Relaxed surfaces of Sn5Se6 (C2/m)

Miller indices refer to the conventional cell with roughly a = 7.2 Å, b = 12.5 Å, c = 7.3 Å, beta = 109.0°. A slab's termination, or an adsorbate's site, needn't be the most stable one. Unless it was free, the lattice is the bulk crystal's, which may come from another functional.

A (10-1) slab with Se4Sn5 beyond the crystal's formula (46 Se and 40 Sn atoms), relaxed in r2SCAN+rVV10:
86
Lattice="12.3707 0 0 0 16.5188 0 0 0 23.0462" pbc="T T F"
Se 6.185 2.169 6.956
Se 2.032 1.899 7.128
Se 10.338 1.899 7.128
Sn 4.282 4.1 7.088
Sn 8.089 4.1 7.088
Se 6.185 6.138 7.132
Sn 0 16.51 7.12
Sn 4.04 16.495 7.076
Sn 8.33 16.495 7.076
Se 1.937 6.452 7.171
Se 10.433 6.452 7.171
Sn 3.918 8.369 7.203
Sn 8.452 8.369 7.203
Se 2.223 14.219 7.186
Se 6.185 14.174 7.159
Se 10.148 14.219 7.186
Se 1.833 10.222 7.332
Se 10.538 10.222 7.332
Sn 4.147 12.336 7.274
Sn 8.223 12.336 7.274
Sn 0 8.281 7.72
Sn 2.035 2.061 9.85
Sn 10.336 2.061 9.85
Se 4.1 4.107 9.864
Se 8.271 4.107 9.864
Sn 6.185 6.243 9.948
Sn 2.135 14.381 9.906
Sn 10.236 14.381 9.906
Se 0 16.37 9.87
Se 4.183 16.397 9.871
Se 8.188 16.397 9.871
Sn 2.14 6.126 9.982
Sn 10.231 6.126 9.982
Se 4.125 8.235 9.964
Se 8.246 8.235 9.964
Se 4.246 12.314 10.016
Se 8.125 12.314 10.016
Sn 6.185 14.428 10
Se 0 3.967 10.056
Sn 2.067 10.336 10.1
Sn 10.304 10.336 10.1
Se 0 12.315 10.21
Se 0 8.346 10.365
Se 6.185 2.011 12.682
Se 6.185 14.561 12.836
Sn 4.119 0.021 12.946
Sn 8.252 0.021 12.946
Se 6.185 6.39 12.991
Sn 0 12.447 13.046
Se 1.939 14.562 13.031
Se 10.431 14.562 13.031
Se 2.06 2.121 13.082
Se 10.311 2.121 13.082
Sn 0 4.114 13.098
Sn 4.045 4.23 13.064
Sn 8.325 4.23 13.064
Sn 4.051 12.494 13.14
Sn 8.32 12.494 13.14
Se 2.086 6.249 13.182
Se 10.285 6.249 13.182
Sn 4.151 8.296 13.196
Sn 8.22 8.296 13.196
Se 2.002 10.478 13.175
Se 6.185 10.505 13.176
Se 10.369 10.478 13.175
Sn 6.185 2.076 15.327
Se 4.353 0.135 15.714
Se 8.018 0.135 15.714
Sn 2.267 1.988 15.843
Sn 10.104 1.988 15.843
Sn 2.038 14.54 15.772
Sn 10.333 14.54 15.772
Se 4.248 3.904 15.875
Se 8.123 3.904 15.875
Se 0 4.219 15.914
Se 4.153 8.457 15.918
Se 8.218 8.457 15.918
Sn 6.185 10.365 15.926
Se 0 12.702 15.888
Se 3.963 12.657 15.86
Se 8.408 12.657 15.86
Sn 1.903 6.256 15.958
Sn 10.468 6.256 15.958
Sn 2.145 10.381 15.97
Sn 10.226 10.381 15.97
Se 0 8.188 16.09

A (10-1) slab with Se4Sn5 beyond the crystal's formula (22 Se and 20 Sn atoms), relaxed in r2SCAN+rVV10:
42
Lattice="8.2594 0 0 0 12.3707 0 0 0 23.0462" pbc="T T F"
Se 2.075 2.368 7.112
Se 2.075 10.002 7.112
Sn 8.17 0 7.205
Se 6.276 1.981 7.221
Sn 8.169 4.072 7.205
Sn 4.069 4.222 7.223
Se 2.156 6.185 7.225
Sn 4.069 8.148 7.223
Sn 8.169 8.299 7.205
Se 6.276 10.39 7.221
Sn 6.195 2.033 9.94
Sn 2.102 2.149 9.919
Sn 2.102 10.222 9.919
Sn 6.195 10.338 9.94
Se 0.028 0 9.975
Se 0.018 4.144 9.979
Se 4.186 4.178 9.992
Se 0.018 8.226 9.979
Se 4.186 8.193 9.992
Se 4.204 0 10.06
Sn 2.046 6.185 10.079
Sn 4.116 0 12.967
Se 1.959 6.185 12.986
Se 1.976 2.007 13.054
Se 6.144 2.041 13.067
Sn 4.061 4.036 13.127
Sn 8.227 4.152 13.106
Se 6.134 6.185 13.071
Sn 8.227 8.218 13.106
Sn 4.061 8.334 13.127
Se 6.144 10.33 13.067
Se 1.976 10.363 13.054
Se 4.006 0 15.821
Sn 2.093 1.963 15.824
Sn 6.253 2.113 15.841
Se 8.145 4.204 15.825
Sn 6.251 6.185 15.841
Se 8.145 8.167 15.825
Sn 6.253 10.257 15.841
Sn 2.093 10.408 15.824
Se 4.088 3.817 15.934
Se 4.088 8.554 15.934

A (10-1) slab with Se4Sn6 beyond the crystal's formula (40 Se and 36 Sn atoms), relaxed in r2SCAN+rVV10:
76
Lattice="8.2594 0 0 0 24.7414 0 0 0 23.0462" pbc="T T F"
Sn 4.095 8.43 6.993
Sn 8.243 8.469 7.013
Se 6.138 10.23 7.02
Se 2.062 10.271 6.974
Sn 0.023 12.76 7.039
Se 2.024 14.605 7.128
Se 6.165 18.875 7.059
Se 6.201 14.657 7.155
Sn 8.244 16.644 7.161
Sn 4.227 16.933 7.159
Se 2.102 18.91 7.259
Sn 4.213 20.724 7.341
Sn 8.231 21.043 7.368
Se 6.235 23.153 7.721
Se 2.001 23.117 7.76
Sn 0.038 0.227 8.094
Sn 2.05 6.245 9.623
Se 4.126 8.232 9.685
Se 0.009 8.305 9.733
Sn 2.078 10.367 9.788
Sn 6.183 10.458 9.808
Se 8.213 12.408 9.773
Sn 2.11 14.647 9.843
Sn 6.162 14.553 9.86
Se 0.038 16.641 9.939
Se 4.119 16.675 9.906
Se 4.204 12.422 10.018
Sn 2.067 2.141 10.141
Sn 2.032 18.63 10.082
Sn 6.166 2.076 10.179
Se 4.094 4.05 10.184
Se 8.255 4.01 10.174
Se 8.171 20.617 10.152
Se 4.154 20.653 10.161
Sn 6.181 22.68 10.334
Sn 2.032 22.592 10.374
Se 4.137 24.516 10.757
Se 8.192 24.533 10.768
Se 2.026 6.411 12.289
Se 6.23 6.394 12.278
Sn 8.24 8.247 12.712
Sn 4.13 8.335 12.672
Se 2.068 2.136 12.863
Se 6.167 2.176 12.873
Sn 4.095 4.044 12.906
Sn 8.256 4.11 12.867
Se 2.008 10.274 12.885
Se 6.251 10.31 12.894
Sn 4.13 12.296 12.964
Se 1.958 18.505 13.028
Se 2.043 14.252 13.14
Se 6.125 14.286 13.107
Sn 4.052 16.28 13.204
Sn 0 16.374 13.187
Sn 8.238 20.469 13.238
Se 6.208 18.519 13.274
Sn 4.084 20.559 13.258
Se 6.153 22.622 13.313
Se 2.036 22.695 13.361
Sn 4.112 24.682 13.423
Sn 6.124 5.958 14.952
Se 4.161 7.81 15.287
Se 8.187 7.774 15.325
Sn 6.191 9.884 15.678
Sn 1.949 10.203 15.705
Se 4.06 12.017 15.787
Sn 1.935 13.994 15.888
Sn 6.177 14.283 15.885
Se 4.138 16.322 15.919
Se 8.22 16.27 15.891
Se 8.256 12.052 15.987
Sn 6.139 18.166 16.007
Se 0.024 20.697 16.026
Sn 6.178 22.458 16.033
Se 4.1 20.656 16.072
Sn 2.067 22.497 16.053

A (10-1) slab (24 Se and 20 Sn atoms), relaxed in r2SCAN+rVV10:
44
Lattice="8.2594 0 0 0 12.3707 0 0 0 23.0462" pbc="T T F"
Se 6.181 6.185 6.784
Se 1.971 6.185 6.951
Sn 0.017 0 7.101
Se 1.897 2.269 7.138
Se 6.231 2.283 7.14
Se 1.897 10.102 7.138
Se 6.231 10.088 7.14
Sn 4.134 4.226 7.236
Sn 4.134 8.144 7.236
Sn 8.179 4.236 7.399
Sn 8.179 8.134 7.399
Se 8.166 0 9.812
Sn 6.146 2.048 9.901
Sn 2.045 2.135 9.917
Se 4.112 4.174 9.94
Se 4.112 8.196 9.94
Sn 2.045 10.236 9.917
Sn 6.146 10.323 9.901
Se 4.152 0 10.012
Se 8.194 4.167 10.076
Sn 2.039 6.185 10.144
Se 8.194 8.203 10.076
Sn 4.123 0 12.902
Se 6.228 2.018 12.97
Se 2.01 6.185 13.034
Se 6.228 10.353 12.97
Se 2.05 2.011 13.106
Sn 0.016 4.138 13.146
Sn 4.117 4.05 13.129
Sn 0.016 8.233 13.146
Sn 4.117 8.32 13.129
Se 2.05 10.36 13.106
Se 6.255 6.185 13.234
Sn 6.243 1.949 15.647
Sn 6.243 10.422 15.647
Sn 2.028 1.959 15.81
Sn 2.028 10.412 15.81
Se 4.265 3.917 15.908
Se 8.191 3.902 15.906
Sn 6.145 6.185 15.945
Se 4.265 8.454 15.908
Se 8.191 8.468 15.906
Se 4.191 0 16.095
Se 8.241 0 16.263

A (10-1) slab with Se4Sn4 beyond the crystal's formula (52 Se and 44 Sn atoms), relaxed in r2SCAN+rVV10:
96
Lattice="12.3707 0 0 0 16.5188 0 0 0 28.8546" pbc="T T F"
Sn 3.925 8.318 7.438
Se 2.067 6.33 7.509
Se 1.993 10.227 7.503
Sn 0.092 8.239 7.587
Se 12.358 0.079 9.849
Sn 10.403 1.92 10.042
Sn 1.942 2.024 10.027
Se 0.122 4.227 10.038
Sn 10.068 6.216 10.032
Sn 2.157 14.461 9.985
Se 8.107 4.238 10.098
Se 4.051 4.299 10.139
Sn 6.155 6.181 10.13
Sn 10.249 10.335 10.088
Se 0.092 12.248 10.092
Se 4.05 12.249 10.109
Se 8.336 12.342 10.129
Sn 6.164 14.462 10.114
Sn 10.286 14.475 10.087
Se 8.306 16.429 10.072
Se 4.189 16.461 10.096
Sn 2.083 6.156 10.206
Se 8.216 8.33 10.167
Se 3.957 8.353 10.189
Sn 2.032 10.36 10.207
Se 0.187 8.24 10.29
Sn 4.141 0.041 12.798
Sn 8.254 0.012 12.837
Se 2.024 2.027 12.791
Se 10.318 2.057 12.784
Sn 8.293 4.103 12.835
Se 10.302 6.181 12.819
Se 10.391 10.332 12.843
Se 2.062 14.411 12.83
Se 6.193 14.448 12.847
Se 10.386 14.422 12.847
Sn 4.049 4.07 12.892
Sn 12.358 4.164 12.905
Se 6.165 6.292 12.885
Sn 8.236 8.262 12.865
Sn 4.102 12.343 12.854
Sn -0.001 12.387 12.912
Sn 8.341 12.374 12.851
Se 6.215 1.933 12.981
Se 2.084 6.158 12.994
Se 2.015 10.358 12.985
Sn 4.16 8.269 13.113
Se 6.205 10.274 13.084
Sn 2.026 14.498 15.742
Se 12.351 12.494 15.77
Se 4.102 0.09 15.86
Sn 6.198 2.085 15.95
Se 12.341 4.316 15.874
Sn 6.186 10.38 15.942
Se 4.17 12.41 15.869
Se 8.254 0.068 16.036
Sn 10.263 2.146 16.02
Sn 2.136 2.179 15.963
Sn 10.302 6.237 16.017
Se 8.17 8.345 16.008
Se 12.363 8.32 16.007
Se 4.124 8.356 16.024
Sn 2.083 10.424 16.001
Sn 10.216 10.393 16.003
Se 8.165 12.436 16.012
Sn 10.32 14.505 15.99
Se 0.02 16.475 15.97
Se 4.161 4.222 16.064
Se 8.238 4.192 16.071
Sn 2.045 6.207 16.057
Sn 4.103 0.093 18.648
Sn 4.153 12.407 18.648
Se 5.998 14.528 18.565
Sn 0.031 0.068 18.724
Se 2.135 1.95 18.715
Sn 0.022 8.306 18.74
Se 10.22 10.425 18.726
Se 2.135 10.518 18.746
Se 2.228 14.415 18.666
Se 10.34 14.438 18.688
Sn 8.488 0.033 18.823
Se 6.063 2.022 18.817
Se 10.449 2.011 18.757
Sn 4.243 4.225 18.828
Sn 8.153 4.329 18.813
Se 1.996 6.306 18.759
Se 10.25 6.338 18.783
Sn 8.27 8.293 18.768
Se 6.093 10.52 18.763
Sn 8.307 12.432 18.767
Sn 4.029 8.306 18.869
Se 6.198 6.17 19.006
Sn 6.094 14.528 21.267
Se 4.118 16.437 21.346
Se 4.192 12.54 21.352
Sn 2.26 14.45 21.416

A (10-1) slab with Se4Sn4 beyond the crystal's formula (22 Se and 19 Sn atoms), relaxed in r2SCAN+rVV10:
41
Lattice="8.2594 0 0 0 12.3707 0 0 0 25.9432" pbc="T T F"
Se 1.935 2 7.444
Sn 0.008 3.931 7.415
Se 6.276 2.091 7.467
Sn 8.202 0.126 7.584
Sn 2.08 10.138 9.941
Se 0.005 8.278 10.005
Se 4.074 8.271 9.997
Sn 6.159 10.287 10.006
Se 4.189 0.144 10.096
Sn 2.119 2.129 10.136
Se 4.1 4.089 10.127
Se 8.219 4.127 10.15
Sn 2.112 6.147 10.141
Sn 6.154 2.114 10.168
Se 8.139 0.151 10.293
Sn 8.236 8.274 12.748
Se 2.048 10.324 12.742
Se 6.161 10.308 12.739
Se 2.003 6.18 12.864
Sn 4.098 8.302 12.891
Sn 4.108 0 12.972
Sn 4.118 4.068 13.052
Se 6.213 6.19 13.079
Se 6.169 2.047 13.201
Se 2.056 2.062 13.204
Sn 8.239 4.097 13.195
Se 0.078 12.22 15.65
Sn 6.104 6.223 15.802
Se 8.257 8.244 15.793
Se 4.116 8.282 15.817
Sn 6.097 10.242 15.808
Sn 2.062 10.257 15.775
Se 4.027 12.227 15.848
Sn 2.058 2.083 15.937
Se 4.142 4.1 15.947
Se 8.211 4.093 15.938
Sn 6.136 2.232 16.002
Sn 0.014 12.244 18.36
Sn 8.208 8.44 18.528
Se 1.94 10.279 18.476
Se 6.282 10.37 18.5

A (10-1) slab with Se2Sn4 beyond the crystal's formula (50 Se and 44 Sn atoms), relaxed in r2SCAN+rVV10:
94
Lattice="8.2594 0 0 0 24.7414 0 0 0 28.8546" pbc="T T F"
Sn 0.086 20.951 7.333
Se 2.052 22.819 7.437
Se 6.373 22.801 7.468
Sn 0.078 24.726 7.605
Se 8.076 11.977 9.864
Sn 1.755 10.122 10.019
Se 4.181 12.377 10.007
Sn 6.088 14.325 9.984
Sn 2.014 14.568 9.974
Se 4.071 16.468 10.036
Se 0.04 16.629 10.026
Sn 6.159 2.097 10.138
Sn 2.097 2.248 10.125
Sn 2.03 18.51 10.067
Se 0.01 20.758 10.086
Se 4.277 20.767 10.087
Sn 2.182 22.662 10.137
Se 4.281 24.673 10.07
Se 4.178 4.06 10.174
Se 0.172 4.255 10.167
Sn 6.206 22.718 10.178
Sn 2.014 6.28 10.327
Se 8.124 8.113 10.274
Sn 6.075 10.317 10.289
Se 0.014 24.572 10.299
Se 6.19 14.435 12.73
Sn 8.216 16.507 12.736
Sn 4.188 8.333 12.824
Se 2.104 10.283 12.795
Se 2.044 14.443 12.757
Sn 4.13 16.43 12.783
Se 2.041 18.61 12.798
Se 2.117 1.994 12.877
Se 6.252 1.971 12.856
Sn 4.178 4.03 12.937
Sn 4.048 12.396 12.887
Sn 4.189 20.65 12.876
Sn 4.139 0.021 12.977
Sn 0.027 4.128 12.954
Sn 8.238 8.194 13.005
Se 6.256 18.588 12.969
Sn 8.237 20.608 13.033
Se 2.099 22.678 13.019
Se 6.228 22.713 12.975
Se 2.042 6.138 13.05
Se 6.314 6.121 13.08
Se 6.2 10.349 13.191
Se 4.071 8.207 15.664
Sn 2.032 10.362 15.85
Se 3.957 12.436 15.775
Se 8.229 12.418 15.804
Se 8.171 20.619 15.835
Sn 2.033 22.689 15.822
Sn 1.984 14.429 15.901
Sn 6.092 14.526 15.917
Sn 6.131 18.535 15.877
Se 4.043 20.584 15.88
Se 4.015 24.709 15.886
Sn 6.222 6.16 15.967
Sn 6.083 10.223 16.031
Se 4.018 16.585 15.999
Se 8.153 16.562 15.977
Sn 6.081 22.647 15.978
Sn 2.054 2.049 16.119
Sn 6.14 2.127 16.071
Se 4.08 4.121 16.124
Se 8.226 4.113 16.098
Se 8.166 8.273 16.06
Se 8.229 24.688 16.056
Sn 8.256 12.276 18.527
Sn 4.195 8.239 18.566
Se 2.147 10.443 18.581
Se 1.997 18.725 18.556
Se 1.839 14.301 18.687
Se 6.092 14.496 18.681
Sn 8.173 16.308 18.729
Sn 4.112 16.459 18.717
Sn 4.064 20.58 18.677
Sn 8.088 20.636 18.718
Sn 8.241 0.046 18.787
Se 1.971 1.927 18.829
Se 6.2 2.088 18.818
Se 6.089 6.179 18.847
Sn 0.256 8.434 18.836
Se 5.989 18.624 18.785
Se 2.001 22.54 18.769
Se 5.994 22.53 18.767
Sn 8.256 3.988 18.881
Sn 4.182 4.231 18.871
Se 2.195 6.579 18.99
Sn 1.933 18.571 21.249
Se 3.897 20.497 21.387
Se 8.219 20.479 21.418
Sn 1.924 22.347 21.522

A (10-1) slab with Sn3 beyond the crystal's formula (42 Se and 38 Sn atoms), relaxed in r2SCAN+rVV10:
80
Lattice="12.3707 0 0 0 16.5188 0 0 0 23.0462" pbc="T T F"
Sn 7.948 4.255 7.046
Sn 12.361 0.046 7.125
Sn 3.996 0.085 7.126
Se 10.252 1.883 7.136
Se 5.966 2.357 7.053
Sn 8.283 16.484 7.113
Se 2.038 1.911 7.173
Sn 8.638 8.39 7.2
Se 6.08 14.022 7.211
Se 2.177 14.259 7.23
Se 10.036 14.264 7.176
Sn 4.203 4.289 7.315
Se 6.109 6.294 7.276
Se 10.538 6.401 7.308
Sn 4.021 12.289 7.337
Sn 8.187 12.279 7.286
Se 10.739 10.275 7.403
Sn 0.155 8.234 7.681
Se 8.217 4.178 9.817
Sn 10.253 2.083 9.852
Sn 2.054 14.376 9.931
Sn 10.188 14.404 9.916
Se 8.106 16.391 9.885
Se 12.338 16.427 9.888
Sn 1.967 2.068 10.034
Se 12.291 3.978 10.008
Sn 10.251 6.138 10.035
Sn 2.209 6.239 10.004
Se 8.294 8.298 9.951
Se 8.14 12.311 10.042
Se 4.112 16.42 10.031
Sn 6.214 6.323 10.05
Se 4.098 8.251 10.108
Sn 10.363 10.323 10.107
Se 4.169 12.316 10.069
Sn 6.159 14.365 10.05
Se 4.131 4.172 10.206
Sn 2.084 10.254 10.24
Se 12.335 12.356 10.187
Se 12.294 8.338 10.416
Se 6.262 2.019 12.63
Sn 4.101 0.103 12.806
Se 2.055 6.185 12.84
Sn 8.194 0.033 12.939
Se 2.087 2.105 12.938
Se 6.221 14.519 12.859
Sn 12.342 4.033 12.996
Sn 3.976 4.118 13.042
Sn 8.305 4.219 13.011
Se 6.265 6.378 13.038
Sn 4.218 8.289 13.012
Se 2.073 10.456 13.015
Sn 0.027 12.511 12.996
Se 2.016 14.559 12.977
Se 10.417 14.565 13.004
Se 10.262 2.058 13.095
Sn 4.132 12.5 13.115
Sn 8.368 12.471 13.13
Se 10.339 6.179 13.229
Sn 8.303 8.273 13.194
Se 6.218 10.448 13.158
Se 10.45 10.484 13.161
Sn 6.03 2.123 15.365
Se 7.817 0.082 15.644
Se 8.018 3.955 15.738
Sn 1.983 6.067 15.732
Sn 2.165 14.587 15.709
Sn 9.918 1.967 15.847
Se 0.076 4.063 15.77
Se 4.008 12.616 15.816
Se 0.106 12.853 15.835
Sn 10.369 14.596 15.76
Se 4.148 8.446 15.873
Se 8.304 8.474 15.91
Sn 2.189 10.272 15.921
Sn 6.195 10.311 15.921
Sn 10.273 10.391 15.933
Se 8.52 12.612 15.87
Sn 10.608 6.102 16
Se 0.219 8 15.993

A (10-1) slab with Sn beyond the crystal's formula (24 Se and 21 Sn atoms), relaxed in r2SCAN+rVV10:
45
Lattice="8.2594 0 0 0 12.3707 0 0 0 25.9577" pbc="T T F"
Sn 3.929 8.024 7.253
Sn 8.231 8.165 7.277
Se 1.956 10.114 7.272
Se 6.318 10.545 7.304
Se 2.067 6.151 7.415
Sn 0.066 12.242 7.464
Sn 6.125 1.923 9.984
Sn 2.057 2.24 9.963
Se 0.005 8.102 10.033
Se 4.121 8.088 9.96
Sn 6.174 10.329 9.994
Se 0.062 4.249 10.072
Se 4.053 4.247 10.107
Sn 2.034 6.15 10.109
Sn 2.065 10.122 10.082
Se 4.174 12.283 10.075
Se 8.226 12.292 10.19
Se 6.165 2.036 12.69
Se 2.073 2.055 12.733
Sn 4.109 4.067 12.823
Sn 8.25 4.144 12.801
Se 1.986 6.19 12.931
Sn 4.108 0 12.979
Se 6.23 6.18 13.026
Sn 4.107 8.304 13.135
Sn 8.225 8.226 13.157
Se 6.144 10.316 13.225
Se 2.051 10.335 13.268
Se 8.249 0.079 15.767
Sn 6.182 6.22 15.849
Se 4.042 0.088 15.883
Sn 6.152 2.248 15.876
Se 8.211 4.269 15.925
Se 4.163 8.124 15.851
Se 8.154 8.122 15.886
Sn 2.042 2.042 15.964
Se 4.095 4.283 15.997
Sn 6.16 10.13 15.994
Sn 2.091 10.448 15.974
Sn 8.15 0.128 18.493
Se 6.149 6.22 18.542
Se 1.898 1.825 18.654
Se 6.26 2.257 18.686
Sn 8.244 4.205 18.681
Sn 4.287 4.347 18.705

A (10-1) slab with Se4Sn2 beyond the crystal's formula (52 Se and 42 Sn atoms), relaxed in r2SCAN+rVV10:
94
Lattice="12.3707 0 0 0 16.5188 0 0 0 28.8372" pbc="T T F"
Sn 0 0.328 7.491
Se 2.039 2.057 7.542
Se 10.332 2.057 7.542
Sn 2.164 6.165 9.997
Sn 10.207 6.165 9.997
Sn 1.908 10.212 10.01
Sn 10.463 10.212 10.01
Se 0 12.327 10.008
Sn 2.205 14.474 10.022
Sn 10.166 14.474 10.022
Sn 2.068 2.037 10.07
Sn 10.303 2.037 10.07
Sn 6.185 6.157 10.065
Se 4.162 8.11 10.119
Se 8.209 8.11 10.119
Se 0 8.24 10.067
Se 4.177 12.513 10.058
Se 8.193 12.513 10.058
Sn 6.185 14.409 10.09
Se 4.038 0.163 10.24
Se 8.332 0.163 10.24
Se 0 0.189 10.276
Se 0 3.929 10.265
Se 4.037 3.943 10.267
Se 8.333 3.943 10.267
Se 2.025 6.043 12.82
Se 6.185 6.009 12.821
Se 10.345 6.043 12.82
Sn 4.134 8.278 12.831
Sn 8.237 8.278 12.831
Se 2.093 10.309 12.779
Se 10.277 10.309 12.779
Sn 4.066 12.339 12.791
Sn 8.305 12.339 12.791
Sn 0 12.404 12.833
Se 2.091 14.434 12.811
Se 10.28 14.434 12.811
Sn 4.053 4.089 12.927
Sn 8.318 4.089 12.927
Se 6.185 14.639 12.866
Sn 4.101 16.496 12.893
Sn 8.27 16.496 12.893
Se 2.003 2.099 13.015
Se 10.368 2.099 13.015
Sn 0 4.09 12.953
Se 6.185 10.133 12.996
Se 6.185 2.072 13.125
Se 0 4.177 15.713
Se 4.183 4.15 15.822
Se 8.188 4.15 15.822
Se 0 12.635 15.841
Sn 2.132 2.16 15.91
Sn 6.185 2.159 15.884
Sn 10.238 2.16 15.91
Sn 2.085 6.272 15.944
Sn 10.286 6.272 15.944
Se 0 0.239 16.016
Se 4.16 0.206 16.017
Se 8.211 0.206 16.017
Se 0 8.129 15.971
Se 4.094 8.334 16.026
Se 8.276 8.334 16.026
Sn 2.12 10.429 16.046
Sn 6.185 10.363 16.004
Sn 10.251 10.429 16.046
Sn 2.051 14.489 16.006
Sn 10.319 14.489 16.006
Se 4.092 12.459 16.059
Se 8.279 12.459 16.059
Se 2.148 2.306 18.57
Se 6.185 2.32 18.573
Se 10.223 2.306 18.57
Se 2.147 6.086 18.597
Se 6.185 6.06 18.561
Se 10.224 6.086 18.597
Sn 0 8.358 18.747
Se 2.023 14.657 18.718
Se 10.347 14.657 18.718
Sn 0 0.092 18.772
Sn 4.022 0.083 18.841
Sn 8.349 0.083 18.841
Sn 4.117 4.212 18.768
Sn 8.253 4.212 18.768
Sn 3.98 8.293 18.815
Sn 8.39 8.293 18.815
Se 2.008 10.255 18.779
Se 10.363 10.255 18.779
Se 6.185 10.441 18.829
Sn 4.277 12.555 18.827
Sn 8.093 12.555 18.827
Se 6.185 14.527 18.77
Se 4.147 4.191 21.295
Se 8.224 4.191 21.295
Sn 6.185 5.921 21.346

A (10-1) slab with Se6Sn2 beyond the crystal's formula (54 Se and 42 Sn atoms), relaxed in r2SCAN+rVV10:
96
Lattice="12.3707 0 0 0 16.5188 0 0 0 28.8546" pbc="T T F"
Se 1.314 6.364 7.457
Se 10.393 9.581 7.507
Se 2.092 10.401 7.617
Sn 0.314 8.626 7.936
Sn 1.928 1.939 10.035
Se 8.186 4.214 10.039
Se 3.977 4.343 9.996
Sn 10.137 6.192 10.015
Sn 2.126 14.404 9.992
Sn 10.248 14.386 9.953
Se 8.263 16.371 10.048
Se 0.012 16.486 9.964
Sn 10.42 1.867 10.082
Se 0.026 4.096 10.113
Sn 6.168 6.13 10.085
Sn 1.975 6.152 10.053
Sn 10.231 10.21 10.113
Sn 6.185 14.43 10.101
Se 4.135 16.325 10.101
Se 3.858 8.228 10.199
Sn 2.187 10.378 10.216
Se 12.36 12.078 10.183
Se 8.339 12.166 10.157
Se 8.252 8.352 10.277
Se 4.161 12.19 10.251
Se 0.119 8.371 10.543
Se 10.368 14.276 12.74
Se 2.079 1.984 12.802
Se 10.297 1.987 12.818
Sn 4.021 4.072 12.788
Sn 8.296 4.053 12.783
Se 10.28 6.107 12.82
Se 2.019 14.286 12.772
Se 6.212 14.281 12.847
Sn 8.222 16.504 12.81
Sn 4.122 0.011 12.863
Se 6.182 1.834 12.884
Sn 12.331 4.106 12.933
Se 2.054 6.133 12.945
Se 6.166 6.286 12.856
Sn 4.083 8.173 12.908
Sn 8.225 8.196 12.949
Sn 4.082 12.349 12.93
Sn 8.324 12.29 12.887
Sn 12.342 12.335 12.922
Se 2.026 10.361 13.035
Se 6.193 10.306 13.137
Se 10.366 10.316 13.052
Se 12.363 12.462 15.718
Se 4.159 12.406 15.82
Se 8.19 12.452 15.802
Se 4.132 0.115 15.909
Sn 6.225 2.143 15.921
Sn 2.104 10.419 15.925
Sn 6.214 10.432 15.933
Sn 2.102 14.595 15.947
Sn 10.331 14.572 15.906
Se 8.276 0.141 16.035
Se 8.259 4.262 16.036
Se 0.003 4.415 15.971
Sn 2.063 6.237 15.992
Sn 10.335 6.264 16.045
Se 12.344 8.486 16.007
Sn 10.233 10.477 15.967
Se 0.019 16.482 15.999
Sn 2.164 2.177 16.067
Sn 10.26 2.196 16.072
Se 4.107 4.265 16.052
Se 4.167 8.482 16.083
Se 8.188 8.491 16.114
Se 6.066 14.396 18.312
Se 2.024 10.577 18.604
Sn 3.999 12.39 18.639
Se 10.304 14.416 18.578
Se 6.159 2.153 18.741
Se 10.217 10.601 18.698
Se 6.196 10.69 18.672
Sn 8.325 12.557 18.742
Se 2.327 14.539 18.655
Sn 0.017 0.118 18.769
Sn 4.21 0.096 18.802
Sn 8.419 0.056 18.84
Se 10.37 2.034 18.815
Sn 4.258 4.31 18.819
Sn 8.136 4.381 18.773
Se 2.05 6.442 18.753
Se 10.294 6.396 18.807
Sn 0.001 8.338 18.754
Se 2.208 1.905 18.859
Se 6.173 6.282 18.891
Sn 4.06 8.363 18.862
Sn 8.308 8.381 18.901
Sn 5.872 14.141 20.919
Se 4.093 12.367 21.238
Se 8.163 13.186 21.347
Se 4.871 16.403 21.397
